Relaxed surfaces of TiIrO4 (Cmmm)

Miller indices refer to the conventional cell with roughly a = 6.4 Å, b = 6.4 Å, c = 3.1 Å. A slab's termination, or an adsorbate's site, needn't be the most stable one. Unless it was free, the lattice is the bulk crystal's, which may come from another functional.

A (010) slab (3 Ir, 12 O and 3 Ti atoms, net moment 2.4 μB), relaxed in r2SCAN:
18
Lattice="3.0643 0 0 0 6.4244 0 0 0 23.6737" pbc="T T F"
O 0 0 7.343
Ir 1.532 0 8.514
O 1.532 2.011 8.479
O 1.532 4.413 8.479
Ti 0 3.212 8.755
O 0 0 9.828
O 0 3.212 10.56
Ti 0 0 11.837
O 1.532 1.224 11.837
Ir 1.532 3.212 11.837
O 1.532 5.2 11.837
O 0 3.212 13.113
O 0 0 13.846
Ti 0 3.212 14.919
Ir 1.532 0 15.16
O 1.532 2.011 15.194
O 1.532 4.413 15.194
O 0 0 16.331

A (010) slab with O added as an adsorbate (6 Ir, 25 O and 6 Ti atoms, net moment 4.3 μB), relaxed in r2SCAN with the first 22 atoms held:
37
Lattice="6.1286 0 0 0 6.4244 0 0 0 23.6737" pbc="T T F"
O 0 0 6.093
O 3.064 0 6.093
O 1.532 2.011 7.229
O 4.596 2.011 7.229
O 1.532 4.413 7.229
O 4.596 4.413 7.229
Ir 1.532 0 7.264
Ir 4.596 0 7.264
Ti 0 3.212 7.505
Ti 3.064 3.212 7.505
O 0 0 8.578
O 3.064 0 8.578
O 0 3.212 9.31
O 3.064 3.212 9.31
Ti 0 0 10.587
Ti 3.064 0 10.587
O 1.532 1.224 10.587
O 4.596 1.224 10.587
Ir 1.532 3.212 10.587
Ir 4.596 3.212 10.587
O 1.532 5.2 10.587
O 4.596 5.2 10.587
O 0 3.212 11.781
O 3.064 3.212 11.819
O 0 0 12.601
O 3.064 0 12.585
Ti 3.064 3.212 13.657
Ir 1.553 0 13.891
Ir 4.576 0 13.891
O 1.604 1.97 13.858
O 4.525 1.97 13.858
O 1.604 4.455 13.858
O 4.525 4.455 13.858
Ti 0 3.212 14.245
O 0 0 14.997
O 3.064 0 15.084
O 0 3.212 15.856

A (010) slab (6 Ir, 24 O and 6 Ti atoms, net moment 4.7 μB), relaxed in r2SCAN with the first 22 atoms held:
36
Lattice="6.1286 0 0 0 6.4244 0 0 0 23.6737" pbc="T T F"
O 0 0 6.093
O 3.064 0 6.093
O 1.532 2.011 7.229
O 4.596 2.011 7.229
O 1.532 4.413 7.229
O 4.596 4.413 7.229
Ir 1.532 0 7.264
Ir 4.596 0 7.264
Ti 0 3.212 7.505
Ti 3.064 3.212 7.505
O 0 0 8.578
O 3.064 0 8.578
O 0 3.212 9.31
O 3.064 3.212 9.31
Ti 0 0 10.587
Ti 3.064 0 10.587
O 1.532 1.224 10.587
O 4.596 1.224 10.587
Ir 1.532 3.212 10.587
Ir 4.596 3.212 10.587
O 1.532 5.2 10.587
O 4.596 5.2 10.587
O 0 3.212 11.863
O 3.064 3.212 11.863
O 0 0 12.596
O 3.064 0 12.594
Ti 0 3.212 13.669
Ti 3.064 3.212 13.669
Ir 1.534 0 13.911
Ir 4.595 0 13.911
O 1.533 2.012 13.945
O 4.596 2.012 13.945
O 1.533 4.413 13.945
O 4.596 4.413 13.945
O 0 0 15.08
O 3.064 0 15.088

A (010) slab with O2H added as an adsorbate (1 H, 6 Ir, 26 O and 6 Ti atoms, net moment 3.7 μB), relaxed in r2SCAN with the first 22 atoms held:
39
Lattice="6.1286 0 0 0 6.4244 0 0 0 23.6737" pbc="T T F"
O 0 0 6.093
O 3.064 0 6.093
O 1.532 2.011 7.229
O 4.596 2.011 7.229
O 1.532 4.413 7.229
O 4.596 4.413 7.229
Ir 1.532 0 7.264
Ir 4.596 0 7.264
Ti 0 3.212 7.505
Ti 3.064 3.212 7.505
O 0 0 8.578
O 3.064 0 8.578
O 0 3.212 9.31
O 3.064 3.212 9.31
Ti 0 0 10.587
Ti 3.064 0 10.587
O 1.532 1.224 10.587
O 4.596 1.224 10.587
Ir 1.532 3.212 10.587
Ir 4.596 3.212 10.587
O 1.532 5.2 10.587
O 4.596 5.2 10.587
O 3.066 3.219 11.843
O 6.121 3.222 11.834
O 3.111 6.391 12.562
O 6.118 6.396 12.555
O 1.526 1.942 13.608
Ti 0.091 3.192 13.7
O 1.506 4.449 13.744
Ir 1.541 6.414 13.811
O 4.637 1.985 13.896
Ti 3.119 3.19 13.865
O 4.639 4.413 13.937
Ir 4.63 6.41 13.88
O 3.064 0.011 14.978
O 0.044 0.061 15.057
O 2.518 3.044 15.674
O 1.1 3.026 15.879
H 0.979 2.143 16.272
